Relaxed structures from a DFT study of these cases:
- C on O's site with added F near the interface of amorphous Al2O3 on amorphous InGaZnO4
- C on O's site near the interface of amorphous Al2O3 on amorphous InGaZnO4

They can include metastable forms and reference structures, such as a clean host or a free molecule. Learned potentials proposed many of the starting structures, and made any amorphous part.

A periodic cell (Al52CFGa20In20O157Zn20, charge +2, net moment 1 μB), relaxed in r2SCAN:
271
Lattice="11 0 0 0 11 0 0 0 25.6374" pbc="T T T"
O 7.584 9.507 0.237
Ga 8.31 3.767 0.335
O 0.291 9.937 0.275
In 2.59 3.954 0.53
Zn 6.978 0.29 0.679
Zn 3.587 0.528 0.694
O 5.71 7.21 0.672
Ga 5.714 5.318 1.069
O 8.999 5.324 1.143
In 3.582 7.509 1.078
In 9.416 9.091 1.066
O 5.884 3.242 1.194
In 10.97 6.156 1.211
O 1.401 7.726 1.17
O 3.863 5.379 1.375
O 9.102 2.642 1.602
O 3.346 9.81 1.603
O 3.161 2.204 1.666
Zn 10.993 2.913 1.661
O 0.461 0.993 1.781
Zn 1.473 9.635 1.872
O 0.962 4.468 2.207
O 5.819 0.29 2.337
O 8.803 10.627 2.447
Ga 5.738 2.116 2.575
O 9.658 7.569 2.566
O 6.404 5.552 2.85
Zn 8.491 5.807 2.993
Ga 10.382 0.302 3.074
O 4.28 7.683 3.085
Ga 2.828 1.994 3.441
Zn 8.811 2.855 3.479
O 0.389 9.721 3.533
In 4.285 9.85 3.485
O 7.123 2.079 3.831
O 0.985 6.675 3.784
O 4.566 2.669 3.944
Zn 4.909 4.707 3.886
Ga 1.305 4.825 4.017
Ga 10.713 7.988 4.04
In 7.369 10.917 4.082
O 2.95 0.338 4.17
Zn 2.836 7.088 4.212
In 6.107 7.322 4.167
O 9.402 4.473 4.268
O 1.61 2.948 4.372
O 6.052 9.371 4.418
O 10.064 1.425 4.499
O 3.164 5.163 4.617
O 8.01 6.834 4.913
Zn 1.647 10.195 5.008
O 2.92 8.77 5.143
O 6.206 4.235 5.392
O 8.7 9.96 5.445
Ga 5.747 2.426 5.481
Zn 0.103 2.859 5.635
O 6.546 0.86 5.943
O 0.777 4.78 5.936
In 8.292 4.927 5.938
O 10.655 8.094 5.881
O 5.233 6.888 6.012
In 9.736 0.438 6.413
In 2.737 4.037 6.473
In 8.607 8.135 6.578
O 0.785 10.668 6.694
O 4.286 2.558 6.785
Zn 0.194 6.379 6.782
In 3.795 8.05 6.9
Zn 5.63 5.273 7.023
O 9.733 2.528 7.058
O 1.552 2.413 7.223
Zn 2.527 0.701 7.287
O 4.118 10.269 7.312
O 9.292 6.189 7.413
In 6.332 10.593 7.546
O 1.688 7.454 7.585
O 7.285 4.291 7.719
Ga 0.728 9.058 7.674
O 3.805 5.293 7.768
O 7.027 8.642 7.829
O 8.426 0.311 8.063
In 8.002 2.436 8.464
Ga 4.471 2.215 8.598
O 10.084 8.973 8.577
O 6.125 1.517 8.727
In 0.117 2.918 8.736
O 4.15 8.085 8.983
Zn 8.245 5.446 9.054
O 1.897 9.578 9.117
O 3.307 0.886 9.237
Ga 3.85 9.97 9.203
Ga 4.319 5.309 9.536
O 9.28 3.736 9.629
O 6.049 5.901 9.566
Zn 2.236 7.562 9.607
O 0.059 1.044 9.659
In 6.245 7.964 9.711
O 1.423 4.062 9.84
O 5.688 10.047 9.819
In 9.437 10.832 9.831
O 4.216 3.462 9.927
Ga 9.998 7.902 10.123
Zn 1.595 0.091 10.308
O 8.373 7.044 10.252
O 0.516 6.973 10.422
Zn 6.382 0.693 10.558
O 8.172 1.366 10.564
O 3.3 6.274 10.761
Ga 2.645 3.135 10.87
O 9.837 9.401 11.278
O 2.054 1.553 11.637
In 1 5.34 11.581
O 2.855 9.869 11.581
In 9.085 2.899 11.65
O 5.39 1.298 12.009
Zn 3.721 0.438 12.126
Zn 7.77 6.504 12.081
O 5.919 7.689 12.078
O 10.832 3.716 12.32
O 2.708 4.246 12.324
Ga 4.319 6.625 12.296
O 8.01 4.635 12.416
O 9.961 1.222 12.863
Ga 0.775 1.348 13.002
Ga 9.809 9.111 13.112
Ga 2.25 9.184 13.214
O 8.27 8.02 13.254
O 5.195 3.916 13.431
C 5.235 5.113 13.375
O 3.277 7.56 13.426
O 0.52 8.355 13.396
O 0.556 5.69 13.639
Ga 5.976 1.404 13.706
Ga 6.549 8.614 13.697
F 3.744 1.427 13.86
O 7.572 2.36 13.884
Zn 3.024 3.247 13.861
O 1.406 10.851 13.853
Al 0.07 4.082 14.111
Al 7.924 4.132 14.086
O 6.362 10.452 14.162
O 1.124 2.627 14.296
Al 0.595 7.087 14.637
O 9.512 10.068 14.627
In 9.23 1.159 14.862
O 9.479 3.818 14.87
O 7.481 5.613 15
O 3.05 9.358 15.036
O 5.739 7.748 15.208
Al 3.578 7.645 15.321
O 4.065 5.868 15.436
O 5.536 1.553 15.557
O 10.16 7.34 15.597
Al 1.885 10.557 15.58
Al 5.793 5.86 15.722
O 1.92 6.9 15.725
O 3.141 3.494 15.793
Al 6.291 10.995 15.892
O 0.721 4.343 16.028
Al 2.465 5.2 16.107
Al 8.605 6.605 16.079
Al 9.809 9.09 16.095
Al 1.33 2.576 16.162
O 2.23 1.088 16.32
O 7.949 0.336 16.377
O 10.539 1.977 16.425
O 8.17 8.355 16.396
O 0.463 9.771 16.388
Al 4.672 2.826 16.469
O 5.799 4.197 16.584
Al 9.787 3.634 16.728
O 5.516 9.8 16.855
Al 6.5 8.284 16.965
O 8.943 5.225 17.166
O 8.071 2.901 17.26
O 6.675 6.452 17.313
O 3.921 7.77 17.305
Al 7.268 4.456 17.567
O 2.739 10.273 17.744
Al 7.924 1.269 17.886
O 2.516 5.295 17.869
Al 4.171 9.387 17.909
O 4.282 2.081 17.986
O 1.534 2.674 18.08
Al 0.996 9.681 18.096
Al 2.635 1.125 18.181
Al 2.733 6.964 18.372
O 10.322 3.588 18.518
O 6.467 0.615 18.643
O 1.373 8.038 18.578
O 10.189 9.19 18.574
Al 1.171 4.402 18.696
O 6.723 8.54 18.742
Al 10.906 1.887 18.781
O 0.875 0.301 18.873
O 9.344 0.941 18.856
O 0.118 5.827 18.898
Al 9.456 5.129 19.241
Al 7.207 6.844 19.178
O 7.456 4.831 19.296
O 8.946 6.91 19.335
Al 10.701 7.525 19.294
Al 5.119 1.594 19.517
O 4.553 9.411 19.676
Al 9.494 10.381 19.695
Al 6.379 10.019 19.831
O 3.349 0.966 19.917
O 3.466 6.803 19.969
O 1.893 4.315 20.378
O 5.952 6.444 20.374
O 0.476 1.995 20.517
O 6.024 2.867 20.474
O 7.997 10.236 20.522
Al 0.99 0.261 20.775
Al 6.159 4.682 20.816
Al 4.853 7.824 20.778
O 5.583 0.42 20.896
O 2.079 9.822 20.878
O 9.781 4.767 20.955
O 0.118 7.541 21.021
Al 3.765 10.544 20.979
Al 2.968 5.547 21.099
O 10.453 10.441 21.126
Al 1.333 3.079 21.537
O 6.215 8.838 21.477
O 4.389 4.625 21.655
Al 0.064 5.849 21.842
Al 1.673 8.235 21.806
Al 6.624 1.714 21.852
O 3.622 8.289 22.039
O 1.832 6.343 22.187
Al 7.611 9.668 22.159
O 8.294 2.389 22.275
O 7.208 4.905 22.314
Al 8.897 4.25 22.419
O 2.713 2.518 22.547
O 1.021 0.524 22.579
O 0.443 4.047 22.673
O 3.885 10.989 22.78
Al 10.622 10.291 22.916
O 6.997 0.147 23.024
Al 4.167 3.434 22.954
O 9.073 9.123 23.016
O 5.633 2.462 23.147
O 9.781 5.989 23.103
Al 2.493 0.908 23.35
O 0.777 8.906 23.307
O 5.035 6.465 23.624
Al 6.597 5.796 23.73
Al 4.151 7.934 23.662
Al 9.283 7.507 23.789
Al 5.365 10.857 23.762
Al 8.738 1.771 23.896
O 10.02 0.57 24.226
O 9.339 3.584 24.238
O 7.588 7.204 24.217
O 5.361 9.153 24.272
Al 0.123 3.973 24.372
O 4.084 3.522 24.721
O 2.828 8.056 24.787
O 2.173 0.559 25.003
Al 5.732 2.673 25.039
Al 1.05 8.416 25.04
O 6.717 4.64 25.115
O 5.217 0.845 25.24
O 7.521 1.987 25.19
Al 6.561 8.256 25.223
O 1.02 5.183 25.256
O 10.28 7.684 25.253
O 0.619 2.606 25.375
Al 0.471 0.768 25.537

A periodic cell (Al52CFGa20In20O157Zn20, charge +3), relaxed in r2SCAN:
271
Lattice="11 0 0 0 11 0 0 0 25.6374" pbc="T T T"
O 7.573 9.533 0.243
Ga 8.32 3.832 0.31
O 0.3 9.966 0.275
In 2.608 3.974 0.541
Zn 6.998 0.338 0.6
Zn 3.572 0.577 0.641
O 5.692 7.263 0.692
In 9.421 9.122 1.042
Ga 5.715 5.366 1.065
In 3.571 7.532 1.074
O 5.873 3.296 1.166
O 9.019 5.353 1.21
O 1.407 7.759 1.186
In 10.992 6.185 1.266
O 3.865 5.411 1.409
O 9.114 2.675 1.542
O 3.357 9.828 1.496
O 3.215 2.223 1.708
Zn 0 2.94 1.656
O 0.507 1.025 1.79
Zn 1.491 9.674 1.864
O 5.84 0.33 2.262
O 0.997 4.454 2.275
O 8.854 10.654 2.43
Ga 5.641 2.151 2.514
O 9.684 7.631 2.582
O 6.388 5.652 2.851
Zn 8.439 5.973 2.978
Ga 10.426 0.323 3.075
O 4.226 7.803 3.143
In 4.446 9.96 3.264
Zn 8.713 2.954 3.366
Ga 2.829 1.998 3.484
O 0.457 9.756 3.563
O 7.078 2.105 3.732
O 0.979 6.71 3.789
Zn 4.918 4.762 3.879
O 4.564 2.714 3.956
Ga 1.403 4.88 4.044
In 7.443 10.96 4.046
O 3.037 0.286 4.084
Ga 10.724 8.051 4.069
Zn 2.784 7.233 4.248
In 6.047 7.377 4.269
O 9.998 1.494 4.427
O 9.443 4.411 4.363
O 6.085 9.442 4.389
O 1.684 2.946 4.543
O 3.196 5.258 4.646
O 8.04 6.919 4.854
Zn 1.809 10.169 5.008
O 6.328 4.293 5.287
Ga 5.883 2.483 5.395
Zn 10.765 3.163 5.378
O 8.774 9.973 5.394
O 2.821 8.648 5.561
O 6.734 0.952 5.919
In 8.231 5.056 5.918
O 10.697 8.086 5.928
O 0.816 4.798 5.977
O 5.334 6.788 6.124
In 9.759 0.515 6.342
In 2.737 3.912 6.416
In 8.62 8.212 6.584
O 0.712 10.665 6.564
O 4.586 2.912 6.772
Zn 0.151 6.337 6.867
O 9.95 2.535 7.088
Zn 5.578 5.037 7.058
In 3.613 7.455 7.055
O 9.245 6.257 7.403
O 4.217 0.065 7.537
Zn 2.217 0.539 7.504
In 6.432 10.711 7.535
Ga 0.698 9.027 7.551
O 1.984 2.415 7.689
O 7.337 4.29 7.719
O 3.646 5.384 7.749
O 1.535 7.381 7.833
O 7.022 8.743 7.806
O 8.525 0.364 8.039
Ga 4.444 2.001 8.402
In 8.088 2.469 8.461
O 10.103 9.005 8.574
O 6.203 1.557 8.714
In 0.24 2.928 8.806
O 1.963 9.909 8.814
Zn 8.275 5.455 9.034
O 4.053 8.222 8.976
Ga 3.917 10.106 9.155
Ga 4.22 5.251 9.529
O 5.912 5.96 9.471
O 9.395 3.781 9.603
O 4.32 3.427 9.744
In 6.21 7.991 9.656
O 3.459 1.005 9.8
O 0.119 1.063 9.777
Zn 2.221 7.687 9.77
In 9.467 10.863 9.835
O 5.707 10.06 9.884
O 1.595 3.912 10.072
Ga 9.973 7.906 10.096
O 8.334 7.05 10.205
Zn 1.566 0.019 10.439
Zn 6.378 0.807 10.543
O 8.208 1.42 10.535
O 0.501 7.016 10.491
Ga 2.892 2.739 10.694
O 3.195 6.193 10.818
O 9.831 9.399 11.26
In 1.095 5.325 11.538
O 2.684 9.753 11.537
In 9.124 2.943 11.64
O 2.107 1.552 11.881
Zn 3.787 0.256 12
O 5.357 1.312 12.02
Zn 7.724 6.476 12.041
O 5.907 7.585 12.118
O 10.818 3.85 12.324
Ga 4.344 6.537 12.335
O 7.978 4.614 12.352
O 3.481 3.889 12.497
O 9.924 1.258 12.845
C 4.579 4.557 12.842
Ga 0.715 1.244 13.057
Ga 9.8 9.03 13.077
O 8.246 7.978 13.223
Ga 2.204 9.126 13.249
O 0.5 8.232 13.339
O 3.311 7.546 13.418
O 5.42 3.973 13.547
O 0.992 5.551 13.65
Ga 5.976 1.393 13.702
Ga 6.536 8.579 13.722
F 3.777 0.876 13.922
O 7.58 2.324 13.887
O 1.283 10.738 13.904
Zn 3.053 2.658 13.969
Al 7.792 4.125 14.027
Al 0.085 4.087 14.111
O 6.359 10.43 14.16
O 1.106 2.594 14.274
Al 0.657 6.986 14.59
O 9.495 10.02 14.568
In 9.164 1.105 14.837
O 9.431 3.955 14.804
O 7.335 5.6 14.958
O 3.004 9.308 15.04
O 5.716 7.746 15.234
Al 3.583 7.615 15.33
O 4.06 5.835 15.391
O 10.139 7.233 15.435
O 5.509 1.571 15.548
Al 1.846 10.488 15.63
O 3.126 3.431 15.768
Al 5.737 5.84 15.834
O 1.916 6.891 15.76
Al 6.239 10.99 15.885
O 0.686 4.323 16.004
Al 2.467 5.159 16.045
Al 8.582 6.53 15.963
Al 9.807 8.996 15.985
Al 1.253 2.554 16.164
O 2.152 1.063 16.298
O 10.462 1.989 16.329
O 7.906 0.302 16.367
O 8.191 8.276 16.359
O 0.404 9.695 16.408
Al 4.651 2.824 16.5
Al 9.726 3.639 16.676
O 5.744 4.198 16.695
O 5.495 9.789 16.859
Al 6.518 8.286 16.967
O 8.883 5.221 17.129
O 8.034 2.883 17.231
O 3.909 7.748 17.294
O 6.624 6.458 17.357
Al 7.253 4.43 17.606
O 2.689 10.244 17.702
O 2.503 5.257 17.825
Al 7.902 1.252 17.868
Al 4.135 9.368 17.893
O 4.23 2.036 17.983
O 1.477 2.655 18.062
Al 0.939 9.65 18.125
Al 2.584 1.1 18.174
Al 2.706 6.932 18.335
O 10.274 3.58 18.486
O 6.444 0.62 18.64
O 1.357 8.01 18.584
Al 1.156 4.395 18.67
O 6.76 8.566 18.737
O 10.188 9.173 18.661
O 9.325 0.934 18.842
Al 10.869 1.896 18.816
O 0.853 0.3 18.87
O 0.101 5.81 18.893
Al 7.207 6.857 19.174
O 7.467 4.807 19.321
Al 9.445 5.111 19.261
Al 10.685 7.508 19.317
O 8.939 6.885 19.361
Al 5.082 1.584 19.517
O 4.539 9.405 19.654
Al 9.472 10.387 19.716
Al 6.366 10.03 19.821
O 3.302 0.943 19.918
O 3.457 6.796 19.937
O 1.886 4.313 20.356
O 5.947 6.448 20.358
O 0.458 2.005 20.528
O 5.992 2.868 20.468
O 7.972 10.275 20.537
Al 0.982 0.265 20.773
Al 6.149 4.687 20.807
Al 4.84 7.821 20.752
O 5.552 0.419 20.893
O 2.051 9.809 20.872
O 9.798 4.748 20.972
O 0.101 7.528 21.041
Al 3.743 10.522 20.974
Al 2.958 5.552 21.073
O 10.432 10.474 21.141
Al 1.33 3.094 21.531
O 6.202 8.84 21.467
O 4.383 4.65 21.649
Al 6.606 1.723 21.842
Al 1.658 8.231 21.803
Al 0.068 5.846 21.858
O 3.617 8.295 22.021
O 1.839 6.347 22.182
Al 7.592 9.678 22.159
O 8.28 2.41 22.276
O 7.199 4.926 22.309
Al 8.879 4.264 22.418
O 2.717 2.53 22.531
O 1.015 0.534 22.577
O 0.482 4.073 22.692
O 3.865 10.986 22.773
Al 4.157 3.462 22.943
Al 10.613 10.308 22.917
O 6.976 0.162 23.021
O 9.061 9.146 23.024
O 5.627 2.497 23.137
O 9.779 5.997 23.117
Al 2.489 0.928 23.328
O 0.762 8.915 23.308
Al 4.139 7.945 23.649
Al 6.601 5.832 23.716
O 5.033 6.481 23.65
Al 5.346 10.868 23.744
Al 9.288 7.528 23.788
Al 8.739 1.798 23.89
O 10.018 0.598 24.236
O 9.346 3.61 24.238
O 7.587 7.236 24.222
O 5.345 9.171 24.267
Al 0.132 4.009 24.383
O 4.08 3.556 24.716
O 2.813 8.048 24.776
O 2.162 0.605 24.985
Al 5.729 2.701 25.013
Al 1.046 8.432 25.037
O 6.747 4.701 25.122
O 5.207 0.879 25.213
O 7.511 2.021 25.171
Al 6.549 8.285 25.218
O 1.015 5.203 25.311
O 10.281 7.699 25.264
O 0.628 2.64 25.388
Al 0.468 0.798 25.528

A periodic cell (Al52CFGa20In20O157Zn20, charge +1), relaxed in r2SCAN:
271
Lattice="11 0 0 0 11 0 0 0 25.6374" pbc="T T T"
O 7.579 9.51 0.234
Ga 8.307 3.768 0.333
O 0.288 9.937 0.27
In 2.582 3.953 0.527
Zn 6.964 0.29 0.688
Zn 3.579 0.538 0.692
O 5.718 7.215 0.685
Ga 5.704 5.317 1.078
O 8.993 5.327 1.137
In 3.583 7.517 1.072
In 9.412 9.095 1.063
O 5.87 3.241 1.203
In 10.967 6.156 1.207
O 1.399 7.728 1.16
O 3.852 5.391 1.347
O 9.095 2.644 1.604
O 3.345 9.817 1.604
O 3.149 2.207 1.672
Zn 10.989 2.908 1.659
O 0.447 0.988 1.774
Zn 1.471 9.635 1.868
O 0.955 4.466 2.202
O 5.823 0.307 2.349
O 8.8 10.623 2.456
Ga 5.754 2.131 2.602
O 9.655 7.568 2.556
O 6.392 5.544 2.861
Zn 8.48 5.81 2.987
Ga 10.381 0.295 3.08
O 4.275 7.685 3.081
Ga 2.836 1.993 3.451
Zn 8.831 2.846 3.488
O 0.391 9.715 3.53
In 4.279 9.851 3.491
O 0.985 6.67 3.769
O 7.135 2.094 3.858
Zn 4.921 4.711 3.942
O 4.57 2.665 3.969
Ga 1.294 4.818 4.018
Ga 10.707 7.979 4.034
In 7.368 10.928 4.104
O 2.94 0.333 4.176
Zn 2.836 7.081 4.215
In 6.1 7.325 4.174
O 9.398 4.485 4.251
O 1.599 2.94 4.362
O 6.054 9.375 4.404
O 10.069 1.416 4.506
O 3.154 5.156 4.61
O 8.004 6.836 4.912
Zn 1.641 10.177 5.02
O 2.925 8.764 5.145
O 6.179 4.252 5.447
Ga 5.742 2.437 5.531
O 8.7 9.962 5.453
Zn 0.13 2.835 5.664
O 0.776 4.777 5.931
In 8.29 4.923 5.927
O 10.645 8.085 5.864
O 6.533 0.857 5.965
O 5.223 6.889 6.011
In 9.75 0.421 6.433
In 2.745 4.04 6.48
In 8.61 8.135 6.591
O 0.799 10.659 6.71
O 4.277 2.539 6.822
Zn 0.208 6.388 6.775
In 3.787 8.043 6.916
O 9.762 2.494 7.077
Zn 5.683 5.35 7.133
O 1.563 2.41 7.226
Zn 2.566 0.709 7.283
O 4.114 10.261 7.33
O 9.304 6.185 7.397
O 1.686 7.463 7.6
In 6.329 10.592 7.583
O 7.356 4.234 7.702
Ga 0.749 9.072 7.726
O 3.771 5.31 7.753
O 7.026 8.638 7.841
O 8.431 0.294 8.082
In 8.02 2.407 8.492
Ga 4.477 2.213 8.646
O 10.083 8.97 8.578
O 6.128 1.511 8.767
In 0.131 2.901 8.758
Zn 8.298 5.42 9.029
O 4.149 8.091 8.993
O 3.306 0.878 9.242
O 1.897 9.569 9.164
Ga 3.851 9.968 9.236
O 6.035 5.9 9.297
Ga 4.296 5.324 9.518
O 0.073 1.023 9.66
O 9.297 3.714 9.657
Zn 2.262 7.556 9.663
In 6.232 7.939 9.739
O 5.694 10.04 9.838
O 4.199 3.484 9.947
O 1.399 4.083 9.858
In 9.444 10.828 9.857
Ga 9.991 7.906 10.129
O 8.375 7.022 10.218
Zn 1.624 0.111 10.34
O 0.513 6.98 10.43
Zn 6.385 0.665 10.623
O 8.172 1.354 10.58
O 3.367 6.28 10.776
Ga 2.631 3.191 10.91
O 9.852 9.396 11.29
O 2.062 1.589 11.647
In 0.893 5.346 11.606
O 2.881 9.879 11.582
In 9.059 2.883 11.69
O 5.371 1.326 12.023
O 5.962 7.572 12.04
Zn 7.804 6.523 12.071
Zn 3.74 0.42 12.2
O 2.618 4.337 12.343
O 10.816 3.689 12.358
O 8.046 4.671 12.398
Ga 4.345 6.411 12.405
O 9.961 1.205 12.867
Ga 0.78 1.356 13.005
Ga 9.822 9.124 13.139
O 8.317 8.013 13.236
Ga 2.282 9.14 13.203
O 5.03 3.738 13.329
O 3.317 7.535 13.412
O 0.532 8.355 13.422
C 5.306 4.964 13.56
Ga 6.561 8.559 13.648
Ga 5.819 1.917 13.666
O 0.431 5.715 13.665
O 7.579 2.474 13.835
O 1.429 10.846 13.818
F 3.668 1.495 13.856
Zn 2.981 3.336 13.874
Al 7.98 4.228 14.086
O 6.356 10.321 14.058
Al 0.066 4.08 14.155
O 1.113 2.62 14.316
Al 0.568 7.099 14.681
O 9.546 10.088 14.657
In 9.2 1.183 14.847
O 9.488 3.763 14.903
O 7.631 5.688 15.019
O 3.057 9.344 15.027
O 5.742 7.666 15.166
Al 3.599 7.623 15.301
O 4.047 5.844 15.448
O 5.51 1.566 15.49
Al 5.823 5.754 15.451
Al 1.891 10.557 15.541
O 1.925 6.897 15.725
O 10.181 7.371 15.703
Al 6.261 10.961 15.687
O 3.133 3.485 15.817
O 0.736 4.344 16.03
Al 2.469 5.2 16.124
Al 9.817 9.119 16.142
Al 1.345 2.571 16.175
Al 8.613 6.648 16.192
O 7.878 0.389 16.3
O 2.237 1.073 16.319
O 8.162 8.407 16.412
O 0.496 9.782 16.383
O 10.551 1.965 16.473
Al 4.683 2.829 16.46
O 5.833 4.187 16.51
Al 9.77 3.611 16.758
O 5.529 9.813 16.78
Al 6.469 8.255 16.907
O 8.985 5.214 17.213
O 8.058 2.916 17.284
O 6.767 6.438 17.308
O 3.95 7.778 17.3
Al 7.257 4.503 17.544
Al 7.886 1.258 17.842
O 2.774 10.278 17.771
O 2.514 5.301 17.885
Al 4.219 9.404 17.882
O 4.306 2.085 17.979
O 1.553 2.668 18.081
Al 1.033 9.682 18.079
Al 2.654 1.124 18.174
Al 2.753 6.975 18.36
O 10.34 3.58 18.534
O 10.193 9.188 18.53
O 1.383 8.039 18.576
O 6.465 0.602 18.662
Al 10.9 1.866 18.734
Al 1.168 4.395 18.7
O 6.672 8.54 18.711
O 9.325 0.917 18.806
O 0.875 0.29 18.866
O 0.123 5.826 18.917
Al 7.2 6.856 19.149
Al 9.448 5.131 19.22
O 7.444 4.83 19.297
O 8.944 6.925 19.318
Al 10.706 7.527 19.276
Al 5.128 1.597 19.516
O 4.552 9.425 19.674
Al 9.492 10.373 19.663
Al 6.377 10.023 19.811
O 3.357 0.983 19.916
O 3.471 6.806 19.966
O 1.894 4.306 20.38
O 5.958 6.455 20.37
O 0.465 1.988 20.496
O 6.019 2.872 20.481
O 8.001 10.206 20.502
Al 0.981 0.26 20.759
Al 6.172 4.692 20.801
Al 4.854 7.832 20.763
O 5.586 0.424 20.907
O 9.764 4.781 20.945
O 2.082 9.831 20.881
O 0.111 7.558 21.009
Al 3.768 10.556 20.968
Al 2.966 5.546 21.09
O 10.445 10.436 21.105
Al 1.319 3.068 21.524
O 6.207 8.842 21.484
O 4.388 4.632 21.66
Al 6.618 1.722 21.849
Al 0.05 5.858 21.816
Al 1.672 8.237 21.794
O 3.617 8.277 22.034
Al 7.609 9.668 22.145
O 1.817 6.34 22.171
O 8.291 2.391 22.273
O 7.206 4.905 22.316
Al 8.898 4.251 22.412
O 2.703 2.517 22.543
O 1.009 0.526 22.569
O 0.417 4.03 22.66
O 3.881 10.988 22.779
Al 4.161 3.431 22.948
Al 10.615 10.289 22.899
O 7.006 0.149 23.025
O 9.069 9.123 23.008
O 9.785 5.993 23.097
O 5.628 2.458 23.151
Al 2.483 0.905 23.341
O 0.773 8.908 23.299
O 5.034 6.469 23.648
Al 6.593 5.793 23.732
Al 4.15 7.938 23.656
Al 9.281 7.508 23.783
Al 5.367 10.86 23.754
Al 8.724 1.765 23.892
O 10.012 0.568 24.219
O 9.329 3.584 24.239
O 7.588 7.201 24.218
O 5.36 9.157 24.271
Al 0.114 3.97 24.363
O 4.074 3.514 24.718
O 2.826 8.067 24.782
O 2.166 0.56 24.997
Al 5.724 2.672 25.044
Al 1.046 8.419 25.033
O 6.708 4.637 25.12
O 5.212 0.842 25.24
O 7.514 1.987 25.193
O 1.011 5.18 25.247
O 10.276 7.687 25.248
Al 6.559 8.254 25.221
O 0.609 2.605 25.37
Al 0.462 0.767 25.53
